Relaxed crystal structures

LaNd2Co (Pnma), relaxed in r2SCAN:
{"group": "Pnma", "cell": {"a": 6.988, "b": 9.892, "c": 6.709}, "sites": [["La", "4c", 0.0784, 0.25, 0.1285], ["Nd", "8d", 0.154, 0.0672, 0.6743], ["Co", "4c", 0.3672, 0.25, 0.9593]]}
